Relaxed surfaces of IrCr3Cd2S8 (P4332)

Miller indices refer to the conventional cell with roughly a = 10.3 Å. A slab's termination, or an adsorbate's site, needn't be the most stable one. Unless it was free, the lattice is the bulk crystal's, which may come from another functional.

A (100) slab with H added as an adsorbate (8 Cd, 12 Cr, 1 H, 4 Ir and 32 S atoms, net moment 35 μB), relaxed in RPBE with the first 41 atoms held:
57
Lattice="10.4124 0 0 0 10.4124 0 0 0 24.7456" pbc="T T F"
Cd 0.08 0.128 6.688
S 4.088 1.042 6.989
S 1.03 4.114 7.02
S 6.315 9.368 7.041
S 9.371 6.282 7.068
S 8.777 1.632 7.352
S 6.644 3.787 7.441
Ir 9.09 3.974 7.415
S 3.773 6.648 7.424
S 1.597 8.838 7.359
Cr 4.019 9.075 7.441
Cr 6.369 1.333 7.455
Cr 1.343 6.41 7.451
Cd 2.625 2.616 8.323
Cd 7.783 7.775 8.358
S 8.897 3.708 9.667
S 3.711 8.9 9.743
S 6.662 1.487 9.76
Cr 3.933 6.476 9.85
S 1.515 6.705 9.753
Ir 1.329 9.086 9.826
S 1.136 1.092 9.914
Cr 9.097 1.285 9.856
Cr 6.48 3.911 9.851
S 9.323 9.264 9.935
S 4.05 4.046 9.995
S 6.354 6.339 10.038
Cd 10.374 5.219 11.081
Cd 5.168 10.399 11.164
S 1.147 9.28 12.207
S 9.257 1.161 12.251
S 6.342 4.114 12.331
S 4.117 6.355 12.311
Cr 1.274 1.295 12.395
Cr 3.891 3.921 12.389
Ir 6.535 6.532 12.419
Cr 9.139 9.142 12.396
S 1.456 3.72 12.486
S 8.917 6.718 12.502
S 6.721 8.914 12.493
S 3.691 1.498 12.578
Cd 7.778 2.571 13.941
Cd 2.627 7.895 13.887
S 1.42 1.447 14.831
Cr 1.136 3.885 14.776
Cr 9.234 6.561 14.791
S 8.976 8.979 14.817
Cr 6.514 9.266 14.789
S 3.553 3.595 14.909
S 6.779 6.809 14.881
Ir 3.828 1.246 15.092
S 9.274 4.182 15.231
S 1.106 6.272 15.168
S 6.226 1.095 15.327
S 4.179 9.322 15.289
Cd 5.156 5.212 15.614
H 3.731 1.258 16.675

A (100) slab with H added as an adsorbate (8 Cd, 12 Cr, 1 H, 4 Ir and 32 S atoms, net moment 37 μB), relaxed in RPBE with the first 41 atoms held:
57
Lattice="10.4124 0 0 0 10.4124 0 0 0 24.7456" pbc="T T F"
Cd 0.08 0.128 6.688
S 4.088 1.042 6.989
S 1.03 4.114 7.02
S 6.315 9.368 7.041
S 9.371 6.282 7.068
S 8.777 1.632 7.352
S 6.644 3.787 7.441
Ir 9.09 3.974 7.415
S 3.773 6.648 7.424
S 1.597 8.838 7.359
Cr 4.019 9.075 7.441
Cr 6.369 1.333 7.455
Cr 1.343 6.41 7.451
Cd 2.625 2.616 8.323
Cd 7.783 7.775 8.358
S 8.897 3.708 9.667
S 3.711 8.9 9.743
S 6.662 1.487 9.76
Cr 3.933 6.476 9.85
S 1.515 6.705 9.753
Ir 1.329 9.086 9.826
S 1.136 1.092 9.914
Cr 9.097 1.285 9.856
Cr 6.48 3.911 9.851
S 9.323 9.264 9.935
S 4.05 4.046 9.995
S 6.354 6.339 10.038
Cd 10.374 5.219 11.081
Cd 5.168 10.399 11.164
S 1.147 9.28 12.207
S 9.257 1.161 12.251
S 6.342 4.114 12.331
S 4.117 6.355 12.311
Cr 1.274 1.295 12.395
Cr 3.891 3.921 12.389
Ir 6.535 6.532 12.419
Cr 9.139 9.142 12.396
S 1.456 3.72 12.486
S 8.917 6.718 12.502
S 6.721 8.914 12.493
S 3.691 1.498 12.578
Cd 2.461 7.68 13.81
Cd 7.896 2.554 13.852
S 1.44 1.481 14.815
Cr 1.191 3.905 14.819
Cr 9.121 6.566 14.816
S 8.997 8.985 14.836
Ir 3.86 1.388 14.855
S 3.694 3.728 14.888
S 6.689 6.704 14.894
Cr 6.646 9.223 14.858
S 4.101 9.408 15.026
S 9.221 4.179 15.322
S 1.034 6.275 15.286
S 6.18 1.301 15.387
Cd 6.15 4.281 15.652
H 3.791 9.138 16.321

A (100) slab with H added as an adsorbate (8 Cd, 12 Cr, 1 H, 4 Ir and 32 S atoms, net moment 37 μB), relaxed in RPBE with the first 41 atoms held:
57
Lattice="10.4124 0 0 0 10.4124 0 0 0 24.7456" pbc="T T F"
Cd 0.08 0.128 6.688
S 4.088 1.042 6.989
S 1.03 4.114 7.02
S 6.315 9.368 7.041
S 9.371 6.282 7.068
S 8.777 1.632 7.352
S 6.644 3.787 7.441
Ir 9.09 3.974 7.415
S 3.773 6.648 7.424
S 1.597 8.838 7.359
Cr 4.019 9.075 7.441
Cr 6.369 1.333 7.455
Cr 1.343 6.41 7.451
Cd 2.625 2.616 8.323
Cd 7.783 7.775 8.358
S 8.897 3.708 9.667
S 3.711 8.9 9.743
S 6.662 1.487 9.76
Cr 3.933 6.476 9.85
S 1.515 6.705 9.753
Ir 1.329 9.086 9.826
S 1.136 1.092 9.914
Cr 9.097 1.285 9.856
Cr 6.48 3.911 9.851
S 9.323 9.264 9.935
S 4.05 4.046 9.995
S 6.354 6.339 10.038
Cd 10.374 5.219 11.081
Cd 5.168 10.399 11.164
S 1.147 9.28 12.207
S 9.257 1.161 12.251
S 6.342 4.114 12.331
S 4.117 6.355 12.311
Cr 1.274 1.295 12.395
Cr 3.891 3.921 12.389
Ir 6.535 6.532 12.419
Cr 9.139 9.142 12.396
S 1.456 3.72 12.486
S 8.917 6.718 12.502
S 6.721 8.914 12.493
S 3.691 1.498 12.578
Cd 7.836 2.558 13.848
Cd 2.609 7.79 13.911
Ir 3.823 1.321 14.843
S 1.4 1.433 14.812
Cr 1.197 3.878 14.819
Cr 9.196 6.464 14.829
S 3.662 3.694 14.88
S 6.729 6.757 14.878
S 8.954 8.984 14.876
Cr 6.397 9.312 14.856
S 1.078 6.251 15.242
S 4.083 9.412 15.213
S 9.241 4.144 15.303
S 6.158 1.29 15.352
H 9.918 9.823 15.36
Cd 5.993 4.431 15.617

A (100) slab (8 Cd, 12 Cr, 4 Ir and 32 S atoms, net moment 36 μB), relaxed in RPBE with the first 41 atoms held:
56
Lattice="10.4124 0 0 0 10.4124 0 0 0 24.7456" pbc="T T F"
Cd 0.08 0.128 6.688
S 4.088 1.042 6.989
S 1.03 4.114 7.02
S 6.315 9.368 7.041
S 9.371 6.282 7.068
S 8.777 1.632 7.352
S 6.644 3.787 7.441
Ir 9.09 3.974 7.415
S 3.773 6.648 7.424
S 1.597 8.838 7.359
Cr 4.019 9.075 7.441
Cr 6.369 1.333 7.455
Cr 1.343 6.41 7.451
Cd 2.625 2.616 8.323
Cd 7.783 7.775 8.358
S 8.897 3.708 9.667
S 3.711 8.9 9.743
S 6.662 1.487 9.76
Cr 3.933 6.476 9.85
S 1.515 6.705 9.753
Ir 1.329 9.086 9.826
S 1.136 1.092 9.914
Cr 9.097 1.285 9.856
Cr 6.48 3.911 9.851
S 9.323 9.264 9.935
S 4.05 4.046 9.995
S 6.354 6.339 10.038
Cd 10.374 5.219 11.081
Cd 5.168 10.399 11.164
S 1.147 9.28 12.207
S 9.257 1.161 12.251
S 6.342 4.114 12.331
S 4.117 6.355 12.311
Cr 1.274 1.295 12.395
Cr 3.891 3.921 12.389
Ir 6.535 6.532 12.419
Cr 9.139 9.142 12.396
S 1.456 3.72 12.486
S 8.917 6.718 12.502
S 6.721 8.914 12.493
S 3.691 1.498 12.578
Cd 7.831 2.589 13.923
Cd 2.58 7.844 13.89
Ir 3.883 1.231 14.831
S 1.439 1.419 14.804
Cr 1.163 3.873 14.791
Cr 9.227 6.544 14.805
S 8.979 8.97 14.823
Cr 6.551 9.208 14.796
S 3.573 3.573 14.895
S 6.806 6.779 14.886
S 6.237 1.092 15.227
S 1.111 6.251 15.205
S 4.165 9.336 15.183
S 9.296 4.165 15.257
Cd 5.3 5.066 15.554
